Relaxed structures from a DFT study of the reaction Si-N + H2 → Si-H + H-N of one molecule with one Si-N bond in amorphous Si2N2O

They can include metastable forms, forms that only their symmetry keeps from distorting, and reference structures, such as a clean host or a free molecule. Many lattices were held, and may come from another functional. Learned potentials proposed many of the starting structures, and made any amorphous part.

A cell of the film after the reaction (2 H, 44 N, 22 O and 44 Si atoms), relaxed in r2SCAN+rVV10:
112
Lattice="10.8818 0.0427 0.0285 0.0427 10.5321 -0.1121 0.0285 -0.1121 10.9284" pbc="T T T"
Si 1.629 7.875 -0.073
Si 2.843 0.19 0.075
Si 0.684 2.412 0.305
N 9.221 5.31 0.284
Si 7.163 0.138 0.634
Si 8.86 3.588 0.579
Si 2.254 5.035 0.673
Si 5.179 6.095 0.805
N 6.842 6.488 1.332
N 3.874 5.085 1.4
N 4.684 7.695 1.353
N 9.359 7.928 1.51
O 6.737 9.481 1.471
N 3.469 0.059 1.63
O 7.225 1.442 1.563
Si 8.543 6.326 1.552
N 1.84 7.952 1.627
Si 3.384 8.786 1.717
N 0.839 2.467 1.924
O 1.272 5.394 1.927
Si 6.265 8.006 1.92
N 8.948 3.08 2.295
Si 1.434 6.773 2.768
Si 7.72 2.052 2.973
Si 10.554 2.895 3.016
Si 10.07 8.447 3.048
O 0.136 9.718 2.956
Si 3.756 5.255 3.145
O 8.768 5.79 3.115
Si 3.374 0.303 3.341
N 3.617 9.162 3.436
N 6.667 8.024 3.573
N 2.835 6.595 3.718
N 10.915 7.109 3.733
N 5.322 5.427 3.78
O 1.945 0.774 3.891
N 2.916 3.996 3.876
N 7.261 0.545 3.959
O 10.323 1.617 4.095
N 6.712 2.918 4.084
N 10.862 4.259 4.107
Si 0.443 0.303 4.219
O 9.006 8.924 4.172
Si 7.486 9.417 4.222
N 4.369 1.356 4.314
Si 9.962 5.721 4.26
Si 6.106 6.731 4.597
Si 3.36 7.961 4.554
Si 6.046 1.465 4.757
Si 3.531 2.786 4.91
Si 1.481 4.226 4.914
Si 6.025 4.278 4.861
H 5.305 8.658 5.28
N 4.915 7.721 5.398
N 6.879 5.574 5.64
N 2.035 2.834 5.744
O 6.91 9.341 5.731
N 0.487 10.268 5.771
N 4.854 3.465 5.895
O 1.25 5.459 6.016
N 9.516 5.852 6.018
N 2.635 8.321 6.02
O 9.179 1.221 6.453
O 7.997 3.498 6.537
N 6.322 1.308 6.625
Si 8.115 5.134 6.743
Si 1.282 9.012 6.695
H 3.909 6.236 6.839
Si 0.061 6.141 6.932
Si 3.994 7.739 6.98
Si 6.319 10.059 7.049
Si 10.614 0.8 7.099
Si 7.958 2.016 7.118
O 0.298 7.751 7.093
Si 5.035 2.523 7.32
N 4.712 9.615 7.313
Si 2.08 2.659 7.4
N 3.536 1.701 7.587
O 0.627 1.981 7.709
O 6.42 7.213 7.972
O 2.192 4.111 8.137
N 1.943 9.836 8.109
Si 3.496 0.056 8.226
N 7.575 9.651 8.157
N 10.279 10.48 8.431
N 7.984 5.147 8.521
N 10.756 5.519 8.608
O 3.87 7.579 8.65
N 5.814 3.147 8.707
N 8.076 1.677 8.767
Si 7.397 8.168 8.941
Si 8.662 0.105 9.104
Si 5.294 7.159 9.225
Si 1.342 4.864 9.325
Si 0.752 10.098 9.371
Si 6.628 4.527 9.47
Si 9.262 5.804 9.526
N 8.788 7.484 9.681
O 3.867 0.409 9.782
Si 6.773 2.141 9.768
N 5.444 5.666 10.03
O 6.147 8.315 10.037
N 2.002 6.153 10.338
N 0.307 8.66 10.292
O 6.276 0.731 10.396
N 1.332 0.757 10.579
N 1.544 3.723 10.614
N 8.683 10.057 10.644
O 10.008 2.572 10.713
N 7.291 3.461 10.732
O 2.868 8.912 10.679
Si 9.558 8.541 10.851

A cell of the film with the gas or its products, at a minimum along the reaction's path (2 H, 44 N, 22 O and 44 Si atoms), relaxed in r2SCAN+rVV10:
112
Lattice="11.2643 -0.0167 0.0338 -0.0167 10.9049 0.0564 0.0338 0.0564 10.6655" pbc="T T T"
N 0.912 2.727 0.238
Si 6.062 7.405 0.168
N 2.365 8.004 0.314
Si 0.919 8.928 0.343
Si 8.783 5.904 0.453
Si 0.391 1.074 0.572
O 1.649 5.339 0.556
N 7.087 6.202 0.837
N 3.45 3.28 0.991
N 6.509 10.635 1.032
Si 4.981 9.777 1.122
N 1.243 10.491 1.093
Si 1.822 3.831 1.151
Si 6.525 4.656 1.207
Si 1.842 6.758 1.348
O 5.327 8.192 1.406
O 5.668 2.229 1.619
N 0.325 7.664 1.608
O 10.624 1.067 1.845
N 9.634 5.629 1.913
O 7.661 3.897 2.026
Si 6.686 1.014 2.095
O 5.132 4.81 2.142
O 8.216 1.505 2.204
N 3.982 10.572 2.209
Si 4.476 3.079 2.29
Si 2.304 10.39 2.498
O 1.384 3.944 2.738
N 2.868 6.428 2.721
Si 10.466 6.909 2.749
Si 9.446 0.671 2.861
O 8.814 10.07 2.894
Si 8.803 4.532 2.966
Si 4.421 5.939 3.293
O 2.141 8.971 3.33
O 9.145 7.649 3.382
N 10.05 3.582 3.532
O 2.372 0.649 3.572
N 6.015 0.716 3.56
Si 4.149 0.661 3.678
N 4.123 2.497 3.789
Si 0.294 4.379 3.885
Si 2.968 7.723 3.919
N 4.703 7.47 3.994
Si 8.432 8.951 4.019
N 0.058 6.143 4.13
O 7.869 5.102 4.176
N 9.9 0.96 4.505
N 4.94 4.958 4.566
N 6.794 9.119 4.628
Si 10.168 2.588 4.916
Si 6.255 10.754 4.999
Si 4.703 3.364 5.126
Si 6.575 5.038 5.157
Si 5.751 7.924 5.297
N 4.492 10.792 5.254
N 0.385 3.409 5.361
N 2.356 7.242 5.444
N 9.27 9.356 5.395
Si 0.723 6.791 5.68
N 6.335 3.377 5.759
Si 9.175 0.089 5.868
N 6.737 6.603 5.938
N 7.454 0.638 6.032
N 9.063 2.774 6.153
O 3.647 3.172 6.323
Si 7.445 2.318 6.529
N 4.576 8.445 6.506
Si 3.78 10.044 6.588
O 0.859 5.55 6.733
N 0.137 8.078 6.715
Si 9.855 8.78 6.849
O 2.138 9.969 6.836
Si 3.377 7.245 6.856
Si 0.627 3.968 6.968
O 8.899 5.295 7.079
N 3.885 5.709 7.325
Si 7.754 6.454 7.341
H 6.903 9.69 7.38
N 10.043 10.493 7.376
Si 9.177 3.738 7.545
H 6.419 9.153 7.539
O 4.322 0.091 7.726
Si 3.308 4.04 7.654
N 8.706 7.864 7.81
Si 1.295 8.881 7.808
N 1.798 3.349 8.077
N 7.742 3.003 8.184
N 10.693 3.576 8.209
N 2.638 7.93 8.286
N 6.701 5.649 8.483
Si 4.965 5.667 8.691
N 4.313 4.074 8.982
Si 10.446 10.597 9.036
O 6.568 0.242 9.089
Si 4.924 0.166 9.189
Si 0.541 2.734 9.194
Si 7.274 4.205 9.287
N 0.412 9.341 9.296
Si 8.671 8.331 9.473
N 11.161 1.109 9.596
Si 3.553 8.183 9.744
O 4.445 1.542 9.884
N 4.749 6.921 9.854
N 9.059 10.004 9.893
N 7.09 8.551 10.031
O 8.675 4.675 10.083
N 4.359 9.718 10.143
Si 7.361 10.251 10.25
Si 4.598 3.086 10.294
O 9.468 7.215 10.346
N 6.167 3.824 10.513

A cell of the film after the reaction (2 H, 44 N, 22 O and 44 Si atoms), relaxed in r2SCAN+rVV10:
112
Lattice="11.2643 -0.0167 0.0338 -0.0167 10.9049 0.0564 0.0338 0.0564 10.6655" pbc="T T T"
Si 6.08 7.508 0.122
N 0.926 2.819 0.203
Si 8.724 5.961 0.341
N 2.405 8.078 0.3
Si 0.959 9.014 0.31
Si 0.415 1.159 0.55
O 1.694 5.411 0.576
N 7.038 6.251 0.753
N 6.527 10.747 0.984
N 3.399 3.251 1.145
Si 5.013 9.866 1.099
N 1.278 10.578 1.077
Si 1.805 3.899 1.175
Si 6.467 4.717 1.173
Si 1.879 6.84 1.346
O 5.361 8.281 1.377
N 0.348 7.749 1.559
O 5.662 2.283 1.701
O 10.655 1.163 1.829
N 9.601 5.737 1.815
O 7.65 3.987 1.952
Si 6.712 1.081 2.094
O 8.232 1.614 2.151
O 5.127 4.858 2.189
N 4.021 10.643 2.203
Si 4.484 3.12 2.394
Si 2.341 10.468 2.488
O 1.339 4.031 2.742
N 2.905 6.508 2.725
Si 10.466 7.002 2.672
Si 9.455 0.786 2.824
Si 8.773 4.657 2.89
O 8.808 10.188 2.854
Si 4.438 5.991 3.338
O 9.156 7.749 3.316
O 2.177 9.039 3.309
N 10.005 3.73 3.506
O 2.424 0.701 3.588
N 6.074 0.733 3.564
Si 4.202 0.693 3.701
N 4.172 2.53 3.899
Si 0.256 4.506 3.866
Si 3.018 7.805 3.912
N 4.757 7.534 4.003
Si 8.492 9.054 3.99
O 7.825 5.243 4.086
N 0.062 6.264 4.084
N 9.884 1.121 4.459
N 4.946 5.017 4.636
N 6.881 9.159 4.68
Si 10.128 2.738 4.889
Si 6.318 10.786 5.01
Si 4.757 3.414 5.212
Si 6.619 5.126 5.162
N 4.558 10.789 5.249
N 0.347 3.536 5.326
Si 5.802 7.978 5.322
N 9.421 9.509 5.287
N 2.409 7.295 5.43
Si 0.757 6.887 5.644
Si 9.242 0.211 5.819
N 6.419 3.448 5.762
N 7.509 0.675 6.034
N 6.767 6.663 5.987
N 9.077 2.906 6.172
Si 7.499 2.339 6.534
O 3.833 3.149 6.503
N 4.643 8.474 6.552
Si 3.837 10.077 6.593
O 0.799 5.649 6.712
N 0.224 8.198 6.662
Si 9.99 8.967 6.754
O 2.197 10.041 6.802
Si 0.545 4.066 6.941
Si 3.401 7.273 6.865
O 8.791 5.384 7.198
N 10.155 10.657 7.309
H 6.033 4.484 7.399
N 3.712 5.697 7.381
Si 7.832 6.71 7.37
Si 9.129 3.829 7.618
O 4.34 0.167 7.708
Si 3.188 4.023 7.715
N 8.817 8.13 7.667
Si 1.35 8.976 7.784
N 1.692 3.279 7.942
N 7.786 2.89 8.222
N 6.221 5.039 8.238
N 10.655 3.734 8.255
N 2.675 8.018 8.276
H 7.252 6.852 8.69
Si 4.701 5.605 8.801
O 6.58 0.279 9.017
Si 10.477 10.69 8.992
Si 4.945 0.232 9.165
Si 0.5 2.81 9.168
Si 7.123 4.034 9.282
N 3.837 4.177 9.255
N 0.46 9.443 9.262
Si 8.678 8.43 9.364
N 11.154 1.195 9.591
Si 3.586 8.267 9.723
N 4.788 6.991 9.803
N 9.09 10.094 9.834
O 4.443 1.601 9.867
O 8.494 4.722 9.982
N 7.123 8.663 10.014
N 4.382 9.792 10.127
O 9.433 7.237 10.195
Si 7.398 10.35 10.212
Si 4.433 3.115 10.388
N 6.024 3.823 10.549
